Relaxed point defects in Mn3WO6 (R-3)

Each is one defect in a periodic cell, named by the atoms that it adds and removes. Nearby atoms may have rearranged, and its site needn't be the most stable one. Unless it was free, the lattice is the bulk crystal's, which may come from another functional.

One W vacancy (Mn36O72W11, net moment 6 μB), relaxed in HSE06:
119
Lattice="-8.8667 -0.0003 -0.0026 -4.43 7.6817 10.4601 4.4328 12.8182 -3.4969" pbc="T T T"
W -4.418 12.826 -3.406
O 1.57 9.989 -2.695
O -0.701 11.811 -2.604
O -3.862 11.366 -2.408
O 2.864 12.875 -2.283
Mn -3.092 9.407 -2.216
Mn 0.847 13.369 -2.233
W 0.061 10.154 -1.668
Mn -6.71 4.829 -1.263
O -5.255 6.38 -1.253
O -5.069 8.989 -1.272
Mn -0.857 7.001 -1.199
O -2.884 7.445 -1.245
Mn -5.722 10.994 -1.184
O -1.005 14.13 -1.218
Mn -1.712 12.402 -1.06
O -6.02 2.812 -0.709
O -3.418 3.81 -0.71
O -1.83 10.521 -0.674
O 0.815 11.511 -0.604
O 0.398 8.774 -0.537
W -4.419 7.634 -0.028
W 0.025 15.432 0.073
O -2.504 12.582 0.591
O -0.989 3.794 0.78
O -7.326 4.845 0.752
O -0.625 6.526 0.787
O -5.549 11.116 0.792
O -3.462 8.951 0.933
O -5.23 14.654 0.85
O -5.953 7.678 1.009
Mn -2.857 10.783 0.954
O -1.63 15.695 1.012
O -3.733 6.293 1.12
O 0.43 13.965 1.063
Mn -3.527 15.375 1.098
O -8.098 1.294 1.17
Mn -6.59 2.792 1.267
Mn -3.123 4.283 1.255
Mn 1.503 12.118 1.289
Mn -7.953 8.054 1.374
W -8.88 5.022 1.846
Mn -2.196 7.362 2.143
O -5.04 3.919 2.219
Mn -5.809 5.844 2.194
Mn -1.501 13.511 2.182
Mn -0.939 2.015 2.311
O -2.988 2.359 2.326
O -0.822 8.932 2.378
Mn -5.338 10.253 2.37
O -0.428 11.664 2.407
O -7.235 9.933 2.456
Mn -6.008 14.845 2.514
O -5.403 16.677 2.535
O -3.635 10.974 2.618
O -3.315 14.513 2.676
O -7.882 6.357 2.832
O -8.24 3.573 2.943
O -1.572 5.28 2.888
O -6.361 13.046 2.877
W -0.023 10.197 3.398
O -5.057 9.237 4.022
O -0.396 16.855 4.008
O -5.416 6.453 4.132
O -2.859 7.53 4.08
O -0.813 14.118 4.075
O -7.035 15.107 4.142
Mn -7.153 13.227 4.528
O -3.609 3.878 4.59
O -1.443 10.451 4.641
O -8.257 8.891 4.745
Mn -3.492 10.795 4.656
O -7.859 11.499 4.686
Mn -3.143 14.634 4.652
O -3.796 16.639 4.74
O -5.981 18.183 4.713
Mn 0.859 18.627 4.67
Mn -2.235 5.448 4.824
Mn -7.488 6.966 4.771
W -4.418 7.788 5.119
W -0.059 15.474 5.138
Mn -5.344 4.756 5.591
Mn -10.174 8.527 5.71
Mn -6.707 10.019 5.698
Mn -9.712 12.259 5.701
Mn -5.773 16.221 5.684
Mn -2.338 17.814 5.745
O -0.892 19.254 5.747
O -9.565 6.517 5.845
O -5.199 11.516 5.795
O -2.862 12.754 5.754
O -5.003 14.262 5.876
O -7.345 5.132 5.956
O -8.164 13.817 6.072
O -3.806 6.284 6.18
O -5.972 7.965 6.213
O -3.442 9.017 6.188
O -1.568 15.64 6.166
O -7.85 16.486 6.265
W -4.447 12.802 6.874
W -8.878 5.176 6.993
O -9.424 11.727 7.641
O -9.879 9 7.675
O -7.277 9.998 7.674
O -5.445 16.824 7.663
O -3.754 11.443 8.105
O -5.931 12.893 8.074
Mn -7.981 13.294 8.136
O -8.043 6.43 8.217
Mn -6.587 7.981 8.228
Mn -3.104 9.474 8.234
O -3.536 14.056 8.184
Mn -2.091 15.496 8.185
W -8.864 10.246 8.712
Mn -5.757 11.018 9.193
Mn -9.746 7.198 9.289
O -5.107 9.05 9.323
O -11.797 7.599 9.351
O -8.304 8.765 9.784
